Relaxed structures: Fm-3m Pd(110) on Pm-3m Rb3AuO(110)

4 cells of Pd(110) on 1 of Rb3AuO(110), with [1-10] along [001]; the film is strained by −0.9% and −0.9% in the plane and +1.3% along its normal. The learned potential PET-MAD placed the film on the substrate, for up to three pairs of terminations. DFT then relaxed up to 6 Å on each side of the interface, with the rest of the substrate held and the rest of the film rigid, and the same atoms of each slab alone.

The interface (6 Au, 6 O, 36 Pd and 18 Rb atoms), relaxed in r2SCAN+rVV10:
66
Lattice="5.4624 0 0 0 7.7249 0 0 0 48" pbc="T T F"
Rb 2.733 2.153 6.771
O 2.725 0.12 8.234
Rb 0.003 7.263 8.183
Au 5.462 3.554 8.531
Rb 2.731 5.566 9.947
Rb 2.735 1.661 10.45
Au 0 0 12.108
Rb 0 3.862 12.108
O 2.731 3.862 12.108
Rb 2.731 1.931 14.039
Rb 2.731 5.794 14.039
Rb 0 0 15.97
O 2.731 0 15.97
Au 0 3.862 15.97
Rb 2.731 1.931 17.902
Rb 2.731 5.794 17.902
Au 0 0 19.833
Rb 0 3.862 19.833
O 2.731 3.862 19.833
Rb 2.731 1.931 21.764
Rb 2.731 5.794 21.764
Rb 0 0 23.695
O 2.731 0 23.695
Au 0 3.862 23.695
Rb 2.507 5.59 25.322
Rb 2.965 1.496 25.967
O 2.696 3.908 27.304
Rb 5.399 3.516 27.396
Au 0.591 0.062 27.884
Rb 3.494 6.211 28.779
Pd 2.443 3.246 29.108
Pd 1.013 1.332 30.228
Pd 3.778 1.366 30.249
Pd 0.984 5.243 30.294
Pd 5.064 3.352 31.531
Pd 2.368 7.158 31.62
Pd 5.097 7.163 31.56
Pd 2.355 3.334 31.669
Pd 3.72 5.261 32.942
Pd 0.97 1.394 33
Pd 3.716 1.387 32.99
Pd 0.972 5.253 33.01
Pd 2.333 3.325 34.398
Pd 5.057 3.327 34.362
Pd 2.336 7.178 34.39
Pd 5.061 7.179 34.368
Pd 0.959 1.389 35.772
Pd 3.69 1.389 35.772
Pd 0.959 5.251 35.772
Pd 3.69 5.251 35.772
Pd 2.326 3.321 37.136
Pd 5.057 3.321 37.136
Pd 2.326 7.183 37.136
Pd 5.057 7.183 37.136
Pd 0.965 1.39 38.525
Pd 3.696 1.39 38.525
Pd 0.965 5.253 38.525
Pd 3.696 5.253 38.525
Pd 2.332 3.321 39.947
Pd 5.063 3.321 39.947
Pd 2.332 7.183 39.947
Pd 5.063 7.183 39.947
Pd 0.967 1.389 41.241
Pd 3.698 1.389 41.241
Pd 0.967 5.251 41.241
Pd 3.698 5.251 41.241

The slab of Pm-3m Rb3AuO(110) alone (6 Au, 6 O and 18 Rb atoms), relaxed in r2SCAN+rVV10:
30
Lattice="5.4624 0 0 0 7.7249 0 0 0 35.84" pbc="T T F"
Rb 2.733 2.153 6.789
Rb 0.003 7.263 8.2
O 2.725 0.12 8.251
Au 5.462 3.554 8.549
Rb 2.731 5.566 9.965
Rb 2.735 1.661 10.468
Au 0 0 12.126
Rb 0 3.862 12.126
O 2.731 3.862 12.126
Rb 2.731 1.931 14.057
Rb 2.731 5.794 14.057
Rb 0 0 15.988
O 2.731 0 15.988
Au 0 3.862 15.988
Rb 2.731 1.931 17.919
Rb 2.731 5.794 17.919
Au 0 0 19.851
Rb 0 3.862 19.851
O 2.731 3.862 19.851
Rb 2.731 1.931 21.782
Rb 2.731 5.794 21.782
Rb 0 0 23.713
O 2.731 0 23.713
Au 0 3.862 23.713
Rb 2.732 5.525 25.366
Rb 2.737 1.717 25.87
Au 5.459 7.427 27.31
O 2.73 3.985 27.585
Rb 0.008 3.412 27.652
Rb 2.742 6.018 29.051

The strained slab of Fm-3m Pd(110) alone (36 Pd atoms), relaxed in r2SCAN+rVV10:
36
Lattice="5.4624 0 0 0 7.7249 0 0 0 24" pbc="T T F"
Pd 0.958 1.387 6.533
Pd 3.689 1.387 6.533
Pd 0.958 5.249 6.533
Pd 3.689 5.249 6.533
Pd 2.321 3.318 7.816
Pd 5.053 3.318 7.816
Pd 2.321 7.181 7.816
Pd 5.053 7.181 7.816
Pd 0.954 1.387 9.236
Pd 3.685 1.387 9.236
Pd 0.954 5.249 9.236
Pd 3.685 5.249 9.236
Pd 2.319 3.318 10.622
Pd 5.05 3.318 10.622
Pd 2.319 7.18 10.622
Pd 5.05 7.18 10.622
Pd 0.953 1.386 12.005
Pd 3.684 1.386 12.005
Pd 0.953 5.249 12.005
Pd 3.684 5.249 12.005
Pd 2.319 3.318 13.369
Pd 5.05 3.318 13.369
Pd 2.319 7.181 13.369
Pd 5.05 7.181 13.369
Pd 0.959 1.388 14.758
Pd 3.69 1.388 14.758
Pd 0.959 5.25 14.758
Pd 3.69 5.25 14.758
Pd 2.325 3.318 16.18
Pd 5.056 3.318 16.18
Pd 2.325 7.181 16.18
Pd 5.056 7.181 16.18
Pd 0.96 1.387 17.474
Pd 3.692 1.387 17.474
Pd 0.96 5.249 17.474
Pd 3.692 5.249 17.474
